Relaxed crystal structures

BaCaSn (Pnma), relaxed in r2SCAN+rVV10:
{"group": "Pnma", "cell": {"a": 8.845, "b": 5.296, "c": 9.607}, "sites": [["Ba", "4c", 0.0199, 0.25, 0.1823], ["Ca", "4c", 0.1448, 0.25, 0.5734], ["Sn", "4c", 0.2767, 0.25, 0.8933]]}
